Relaxed point defects in PtTe2K2 (Immm)

Each is one defect in a periodic cell, named by the atoms that it adds and removes. Nearby atoms may have rearranged, and its site needn't be the most stable one. Unless it was free, the lattice is the bulk crystal's, which may come from another functional.

K in place of one Pt atom (K21Pt9Te20, charge -1), loosely relaxed in r2SCAN+rVV10:
50
Lattice="5.0885 3.9324 9.9192 -10.177 0 7.9353 -5.0885 -11.7974 1.9838" pbc="T T T"
Te -5.088 -5.67 3.974
K -2.11 -4.054 4.044
Te -5.078 -2.15 4.049
Pt -0.023 0.014 4.098
Te -5.069 -9.731 4.362
K -2.936 -7.746 6.035
Pt -5.146 -3.934 5.988
K -3.042 0.041 5.997
K -7.215 -7.779 6.069
Te -0.077 -1.735 6.054
K -12.353 -11.774 7.71
Pt -10.215 -7.931 7.879
K -8.189 -3.892 7.918
K -2.183 -3.788 7.892
Te -5.111 -10.026 8.042
Te -5.146 -5.696 7.956
Te -5.223 -2.149 7.96
Pt -0.001 0.024 8.024
Te -0.016 -5.812 9.511
K -2.934 -7.865 9.739
Te -10.194 -6.143 9.818
Te -10.271 -9.695 9.861
K -13.233 -7.904 9.923
Pt -5.088 -3.937 9.916
K -2.962 0.026 9.881
K 3.058 0.037 9.914
K -7.211 -7.894 9.956
Te 0.022 -1.724 10.013
Te 0.099 1.834 9.971
K -7.24 -0.005 10.089
Te -10.153 -2.057 10.323
Pt -10.174 -7.887 11.811
Te -5.065 2.16 11.79
K -0.02 -7.866 11.905
Te -4.95 -5.719 11.878
K -7.99 -4.082 11.941
K -1.982 -3.972 11.917
Te -5.029 -2.178 11.877
Pt 0.04 0.067 11.949
K 2.177 3.903 12.133
K -7.134 -7.909 13.838
Te -10.097 -6.128 13.781
K -7.236 -0.119 13.797
K -2.964 -0.088 13.764
Pt -5.034 -3.934 13.851
Te -5.108 1.869 15.477
Pt -10.152 -7.881 15.735
Te -5.1 -5.721 15.786
K -8.066 -3.811 15.787
Te -5.089 -2.192 15.857

Pt in place of one K atom (K19Pt11Te20, charge +1), relaxed in r2SCAN+rVV10:
50
Lattice="5.0885 3.9324 9.9192 -10.177 0 7.9353 -5.0885 -11.7974 1.9838" pbc="T T T"
Pt -3.084 -7.9 2.961
Te -4.864 -9.854 3.736
Te -4.838 -5.897 3.74
Te -4.978 -2.335 3.928
Pt 0.176 0.22 3.875
K -1.966 -3.813 4.08
K -7.07 -7.837 5.819
Te 0.052 -1.56 5.83
K -7.145 -0.148 5.78
Pt -4.902 -4.138 5.881
K -2.992 0 5.909
K -2.844 -7.855 6.159
Te -5.075 -2.288 7.799
Te -5.087 -9.877 7.895
K -2.013 -3.991 7.869
K -8.121 -3.893 7.943
Pt -0.043 0.122 7.854
Pt -10.555 -7.902 8.015
Te -5.1 -5.741 7.986
Te 0.048 -1.722 9.732
Pt -15.145 -11.759 9.833
Te 0.096 -6.145 9.808
K 2.953 0.175 9.83
K -7.581 -7.885 9.911
Pt -5.069 -3.907 9.913
Te -10.13 -1.65 9.904
K -3.007 -0.136 9.891
Te -0.102 1.78 9.923
Te -11.271 -9.478 9.99
K -3.001 -7.851 9.981
Te -11.298 -6.321 9.968
K -7.098 -0.196 10.04
K -1.935 -3.944 11.703
Pt 0.095 -0.086 11.799
Te -4.895 2.123 11.815
Pt -10.381 -7.88 11.898
Te -5.078 -5.652 11.903
K -8.035 -3.836 12.008
Te -4.983 -2.199 11.962
Te -9.998 -6.116 13.835
K -7.043 -7.854 13.928
K -2.913 -7.744 13.87
K -2.869 -0.129 13.889
K -7.088 0.078 13.881
Pt -5.006 -3.948 13.953
Pt -10.068 -7.907 15.789
Te -5.072 2.171 15.818
Te -5.009 -5.696 15.948
K -8.073 -3.924 15.978
Te -5.024 -2.203 15.977

One K vacancy (K37Pt19Te38, charge -1), relaxed in r2SCAN+rVV10:
94
Lattice="5.0885 -3.9324 -13.8868 -10.177 0 -11.903 0 15.7298 3.9677" pbc="T T T"
Te -5.114 -2.224 -23.797
Te -5.11 2.213 -23.812
K -2.966 -0.002 -22.131
Pt -5.101 3.955 -21.823
Te -5.069 -2.176 -19.855
Te -5.069 2.172 -19.861
K -2.082 3.912 -19.845
Te -5.073 5.695 -19.818
Te -5.09 10.006 -19.816
K -3.005 0.004 -17.924
Pt -5.065 3.916 -17.855
Te 0 -1.765 -17.839
K -7.15 0.016 -17.845
Te 0.014 1.747 -17.84
K -3.011 7.873 -17.847
Pt -5.107 11.762 -17.839
Pt 0.02 -0.007 -15.856
Te -5.05 2.161 -15.872
K -2.073 3.918 -15.856
Te -5.058 5.681 -15.882
Pt -0.002 7.863 -15.877
K -2.076 11.801 -15.891
Te -5.081 10.018 -15.828
K -8.049 3.925 -15.534
Te 0.031 -1.756 -13.868
K -2.984 0.035 -13.876
K 3.113 -0.006 -13.873
Te 0.053 1.751 -13.878
Pt -5.028 3.928 -13.886
Te 0.002 6.103 -13.893
K -3.02 7.832 -13.863
Te -0.009 9.613 -13.89
Pt -5.075 11.811 -13.884
K -7.185 0.065 -13.849
K -7.18 7.786 -13.835
Pt 0.024 0.004 -11.888
Te -5.081 2.202 -11.894
K -2.071 3.915 -11.9
K 2.089 3.948 -11.885
Te -5.079 5.653 -11.893
Pt 0 7.853 -11.905
Te -5.087 10.052 -11.899
K -8.081 11.804 -11.904
K -2.078 11.802 -11.895
K 2.078 11.771 -11.891
Te -5.074 13.57 -11.895
K -7.182 0.067 -9.957
K -7.184 7.792 -9.953
Te 0.005 -1.744 -9.9
K -2.998 0.034 -9.924
K 3.035 0.008 -9.932
Te 0.025 1.768 -9.908
Pt -5.027 3.927 -9.902
Te 0.007 6.096 -9.91
K -3.015 7.823 -9.921
K 3.009 7.851 -9.903
Te -0.012 9.599 -9.914
Pt -5.077 11.806 -9.915
Pt 5.061 11.752 -9.906
Pt 0.016 0.017 -7.919
Te -5.055 2.165 -7.913
K -2.068 3.921 -7.925
Te -5.058 5.687 -7.912
Pt 0 7.848 -7.922
Te -5.082 10.04 -7.939
K -8.09 11.798 -7.928
K -2.073 11.81 -7.933
K 2.08 11.779 -7.929
Te -5.08 13.562 -7.93
K 2.109 3.929 -7.846
Te -0.001 9.632 -5.968
Pt -5.086 11.797 -5.953
K -2.987 0.002 -5.94
Te 0.027 1.762 -5.919
Pt -5.069 3.925 -5.939
Te 0.006 6.1 -5.922
K -2.999 7.854 -5.936
K 3.005 7.852 -5.911
Pt -0.015 -0.024 -3.959
Pt -0.026 7.886 -3.964
Te -5.093 10.038 -3.974
K -2.078 11.795 -3.977
K 2.102 11.792 -3.974
Te -5.082 13.558 -3.974
K -2.066 3.917 -3.935
Te -0.027 1.712 -1.964
Te -0.03 6.147 -1.972
K -3.006 7.88 -1.983
Te 0.008 9.648 -1.993
Te 0.018 13.963 -1.996
Pt -0.023 7.904 0.004
K -2.076 11.797 -0.014
Te 0.009 9.651 1.993
Te -0.004 13.944 1.983
